Relaxed surfaces of FeSSe (Pmn21)

Miller indices refer to the conventional cell with roughly a = 3.5 Å, b = 5.6 Å, c = 4.6 Å. A slab's termination, or an adsorbate's site, needn't be the most stable one. Unless it was free, the lattice is the bulk crystal's, which may come from another functional.

A (101) slab (10 Fe, 10 S and 10 Se atoms), relaxed in r2SCAN+rVV10 with the first 10 atoms held:
30
Lattice="5.571 0 0 0 5.758 0 0 0 26.367" pbc="T T F"
Se 2.083 2.1 10.991
Se 3.488 4.979 10.991
S 4.907 2.837 12.607
S 0.664 5.716 12.607
Fe 1.325 2.047 13.204
Fe 4.246 4.926 13.204
Se 3.488 1.311 13.76
Se 2.083 4.19 13.76
S 0.664 2.048 15.376
S 4.907 4.927 15.376
S 0.636 1.706 7.216
S 4.935 4.585 7.216
Fe 4.324 0.814 7.846
Fe 1.247 3.693 7.846
Se 2.108 0.117 8.14
Se 3.463 2.996 8.14
S 4.915 0.787 9.878
S 0.656 3.666 9.878
Fe 4.253 2.827 10.44
Fe 1.318 5.706 10.44
Fe 4.242 1.263 15.966
Fe 1.329 4.142 15.966
Se 2.099 0.493 16.512
Se 3.472 3.372 16.512
S 4.91 1.175 18.196
S 0.661 4.054 18.196
Fe 1.385 0.412 18.609
Fe 4.186 3.291 18.609
Se 2.091 2.496 19.312
Se 3.48 5.375 19.312

A (010) slab (6 Fe, 6 S and 6 Se atoms), relaxed in r2SCAN+rVV10:
18
Lattice="3.4687 0 0 0 4.5959 0 0 0 29.4485" pbc="T T F"
Se 0 0.979 7
Fe 1.734 2.306 7.912
S 0 3.652 8.463
S 1.734 1.355 9.809
Fe 0 0.067 10.467
Se 1.734 3.283 11.237
Se 0 0.986 12.64
Fe 1.734 2.362 13.401
S 0 3.67 14.06
S 1.734 1.372 15.388
Fe 0 0.064 16.047
Se 1.734 3.284 16.809
Se 0 0.985 18.211
Fe 1.734 2.364 18.981
S 0 3.653 19.639
S 1.734 1.354 20.985
Fe 0 0.008 21.537
Se 1.734 3.277 22.448

A (021) slab (20 Fe, 20 S and 20 Se atoms), relaxed in r2SCAN+rVV10 with the first 14 atoms held:
60
Lattice="6.9374 0 0 0 10.7483 0 0 0 26.0507" pbc="T T F"
Fe 1.734 6.627 11.834
Fe 5.203 6.627 11.834
Se 1.734 1.72 12.845
Se 5.203 1.72 12.845
Fe 0 3.289 12.909
Fe 3.469 3.289 12.909
Se 0 9.775 12.855
Se 3.469 9.775 12.855
S 1.734 4.75 13.022
S 5.203 4.75 13.022
S 0 7.404 13.077
S 3.469 7.404 13.077
Fe 1.734 10.558 14.216
Fe 5.203 10.558 14.216
S 5.203 7.349 7.505
Se 1.734 4.597 7.89
Se 5.203 4.558 7.909
Se 3.52 1.886 7.96
Se 6.886 1.886 7.96
S 1.734 7.588 8.232
Fe 0.041 6.233 8.262
Fe 3.428 6.233 8.262
S 0.014 10.348 8.298
S 3.455 10.348 8.298
Fe 5.203 9.165 8.556
Fe 1.734 2.67 9.413
Fe 5.203 2.692 9.462
Se 1.734 8.549 10.394
Se 0.004 5.841 10.459
Se 3.464 5.841 10.459
Fe 3.503 10.121 10.519
Fe 6.903 10.121 10.519
S 1.734 0.832 10.613
S 5.203 0.87 10.647
Se 5.203 8.537 10.635
S 0 3.456 10.65
S 3.469 3.456 10.65
Se 3.474 2.967 15.222
Se 6.932 2.967 15.222
Se 1.734 5.635 15.228
Se 5.203 5.648 15.242
Fe 0.017 7.221 15.324
Fe 3.451 7.221 15.324
S 1.734 8.676 15.3
S 3.477 0.57 15.44
S 6.929 0.57 15.44
S 5.203 8.703 15.488
Fe 1.734 3.718 16.572
Fe 5.203 3.727 16.613
Fe 1.734 7.929 17.217
Fe 0.017 0.474 17.554
Fe 3.451 0.474 17.554
S 1.734 1.838 17.691
S 5.203 1.776 17.72
Se 3.568 6.783 17.703
Se 6.838 6.783 17.703
Se 5.203 9.609 17.694
S 0.034 4.483 17.866
S 3.435 4.483 17.866
Se 1.734 9.761 18.514

A (011) slab (8 Fe, 8 S and 8 Se atoms), relaxed in r2SCAN+rVV10 with the first 10 atoms held:
24
Lattice="3.4687 0 0 0 7.2221 0 0 0 27.4421" pbc="T T F"
Fe 0 6.234 11.193
Fe 1.734 2.518 11.28
S 1.734 0.354 11.782
S 0 2.841 12.709
Se 0 5.153 13.282
Se 1.734 0.476 14.16
Fe 0 1.937 14.738
Fe 1.734 5.443 14.825
S 1.734 3.279 15.327
S 0 5.765 16.254
Se 1.734 1.781 6.991
Fe 0 3.266 7.734
Fe 1.734 6.854 7.891
S 1.734 4.655 8.148
S 0 7.096 9.135
Se 0 2.253 9.729
Se 1.734 4.769 10.623
Se 0 0.849 16.827
Se 1.734 3.395 17.699
Fe 0 4.888 18.317
Fe 1.734 1.105 18.364
S 1.734 6.203 18.814
S 0 1.531 19.845
Se 0 3.707 20.361
